Relaxed crystal structures

TlTaS2 (P63/mmc), relaxed in rev-vdW-DF2:
{"group": "P6_3/mmc", "cell": {"a": 3.359, "c": 16.959}, "sites": [["Tl", "2a", 0, 0, 0], ["Ta", "2b", 0, 0, 0.25], ["S", "4f", "1/3", "2/3", 0.1583]]}

PdTa2S6 (C2/m), relaxed in rev-vdW-DF2:
{"group": "C2/m", "cell": {"a": 11.874, "b": 3.266, "c": 9.983, "beta": 115.76}, "sites": [["Pd", "2a", 0, 0, 0], ["Ta", "4i", 0.1836, 0.5, 0.2925], ["S", "4i", 0.219, 0, 0.1274], ["S", "4i", 0.0107, 0, 0.2411], ["S", "4i", 0.3404, 0, 0.4598]]}

TaBS4 (I41/amd), relaxed in rev-vdW-DF2:
{"group": "I4_1/amd", "origin": 2, "cell": {"a": 7.741, "c": 6.935}, "sites": [["Ta", "4a", 0, 0.75, 0.125], ["B", "4b", 0, 0.25, 0.375], ["S", "16h", 0, 0.073, 0.1804]]}

AuTaS4 (I4/mcm), relaxed in rev-vdW-DF2:
{"group": "I4/mcm", "cell": {"a": 6.105, "c": 12.054}, "sites": [["Ta", "4a", 0, 0, 0.25], ["Au", "4d", 0, 0.5, 0], ["S", "16l", 0.1925, 0.6925, 0.1417]]}

PtTa2S6 (C2/m), relaxed in rev-vdW-DF2:
{"group": "C2/m", "cell": {"a": 11.912, "b": 3.265, "c": 9.974, "beta": 115.95}, "sites": [["Pt", "2a", 0, 0, 0], ["Ta", "4i", 0.1823, 0.5, 0.2918], ["S", "4i", 0.2188, 0, 0.1274], ["S", "4i", 0.0098, 0, 0.2408], ["S", "4i", 0.3394, 0, 0.4588]]}

AuTa2S6 (C2/m), relaxed in rev-vdW-DF2:
{"group": "C2/m", "cell": {"a": 11.92, "b": 3.289, "c": 10.055, "beta": 115.4}, "sites": [["Au", "2a", 0, 0, 0], ["Ta", "4i", 0.186, 0.5, 0.2956], ["S", "4i", 0.2239, 0, 0.1333], ["S", "4i", 0.0144, 0, 0.2467], ["S", "4i", 0.3411, 0, 0.4591]]}

CuTa2S6 (C2/m), relaxed in rev-vdW-DF2:
{"group": "C2/m", "cell": {"a": 11.946, "b": 3.27, "c": 10.056, "beta": 117.91}, "sites": [["Cu", "2a", 0, 0, 0], ["Ta", "4i", 0.1854, 0.5, 0.292], ["S", "4i", 0.217, 0, 0.1273], ["S", "4i", 0.01, 0, 0.2313], ["S", "4i", 0.3437, 0, 0.4656]]}

Pd2TaS4 (P4/mmm), relaxed in rev-vdW-DF2:
{"group": "P4/mmm", "cell": {"a": 6.694, "c": 3.095}, "sites": [["Ta", "1b", 0, 0, 0.5], ["Pd", "2f", 0, 0.5, 0], ["S", "4j", 0.2179, 0.2179, 0]]}

RhTa2S6 (C2/m), relaxed in rev-vdW-DF2:
{"group": "C2/m", "cell": {"a": 11.963, "b": 3.204, "c": 9.984, "beta": 116.33}, "sites": [["Rh", "2a", 0, 0, 0], ["Ta", "4i", 0.1821, 0.5, 0.291], ["S", "4i", 0.2168, 0, 0.1245], ["S", "4i", 0.0081, 0, 0.2377], ["S", "4i", 0.3408, 0, 0.4609]]}
